Relaxed crystal structures

LaFe3IrSb12 (R-3), relaxed in r2SCAN:
{"group": "R-3", "cell": {"a": 12.996, "c": 7.944}, "sites": [["La", "3a", 0, 0, 0], ["Ir", "3b", 0, 0, 0.5], ["Fe", "9d", 0.5, 0, 0.5], ["Sb", "18f", 0.171, 0.9946, 0.3274], ["Sb", "18f", 0.0578, 0.7803, 0.1149]]}

YFe3CoSb12 (R-3), relaxed in r2SCAN:
{"group": "R-3", "cell": {"a": 12.862, "c": 7.912}, "sites": [["Y", "3a", 0, 0, 0], ["Co", "3b", 0, 0, 0.5], ["Fe", "9d", 0.5, 0, 0.5], ["Sb", "18f", 0.1652, 0.9953, 0.3294], ["Sb", "18f", 0.0577, 0.7812, 0.1144]]}

LaFe6Pt2InSb24 (R-3), relaxed in r2SCAN:
{"group": "R-3", "cell": {"a": 13.027, "c": 15.939}, "sites": [["La", "3a", 0, 0, 0], ["In", "3b", 0, 0, 0.5], ["Pt", "6c", 0, 0, 0.2486], ["Fe", "18f", 0.6694, 0.8345, 0.0825], ["Sb", "18f", 0.8273, 0.0062, 0.1627], ["Sb", "18f", 0.9427, 0.2195, 0.0568], ["Sb", "18f", 0.8279, 0.0067, 0.6623], ["Sb", "18f", 0.9423, 0.2181, 0.5572]]}

SrLaFe9Pt3InSb36 (P3), relaxed in r2SCAN:
{"group": "P3", "cell": {"a": 13.032, "c": 7.971}, "sites": [["In", "1a", 0, 0, 0.0038], ["La", "1b", "1/3", "2/3", 0.3417], ["Sr", "1c", "2/3", "1/3", 0.6607], ["Pt", "1a", 0, 0, 0.5007], ["Pt", "1b", "1/3", "2/3", 0.8332], ["Pt", "1c", "2/3", "1/3", 0.1677], ["Fe", "3d", 0.6641, 0.8325, 0.1687], ["Fe", "3d", 0.0013, 0.5004, 0.5002], ["Fe", "3d", 0.3349, 0.1672, 0.8331], ["Sb", "3d", 0.8284, 0.0061, 0.3236], ["Sb", "3d", 0.1711, 0.9942, 0.6788], ["Sb", "3d", 0.9435, 0.2183, 0.1134], ["Sb", "3d", 0.0563, 0.7826, 0.8892], ["Sb", "3d", 0.1594, 0.6736, 0.6623], ["Sb", "3d", 0.5058, 0.6604, 0.0083], ["Sb", "3d", 0.2747, 0.8867, 0.4503], ["Sb", "3d", 0.3913, 0.4473, 0.22], ["Sb", "3d", 0.4943, 0.3398, 0.9924], ["Sb", "3d", 0.8408, 0.3262, 0.3392], ["Sb", "3d", 0.6088, 0.5525, 0.7809], ["Sb", "3d", 0.7251, 0.1132, 0.5506]]}

NaLaFe6Pt2Sb24 (R-3), relaxed in r2SCANh:
{"group": "R-3", "cell": {"a": 12.961, "c": 15.857}, "sites": [["La", "3a", 0, 0, 0], ["Na", "3b", 0, 0, 0.5], ["Pt", "6c", 0, 0, 0.2493], ["Fe", "18f", 0.669, 0.8341, 0.0827], ["Sb", "18f", 0.8273, 0.0064, 0.1631], ["Sb", "18f", 0.9421, 0.2193, 0.0572], ["Sb", "18f", 0.8277, 0.0075, 0.6626], ["Sb", "18f", 0.9421, 0.2181, 0.5576]]}

BaThFe6Ir2Sb24 (R-3), relaxed in r2SCAN:
{"group": "R-3", "cell": {"a": 13.015, "c": 15.911}, "sites": [["Th", "3a", 0, 0, 0], ["Ba", "3b", 0, 0, 0.5], ["Ir", "6c", 0, 0, 0.2491], ["Fe", "18f", 0.6696, 0.8346, 0.0826], ["Sb", "18f", 0.8298, 0.0051, 0.1632], ["Sb", "18f", 0.9426, 0.2188, 0.057], ["Sb", "18f", 0.8279, 0.0058, 0.6646], ["Sb", "18f", 0.9413, 0.2212, 0.5582]]}
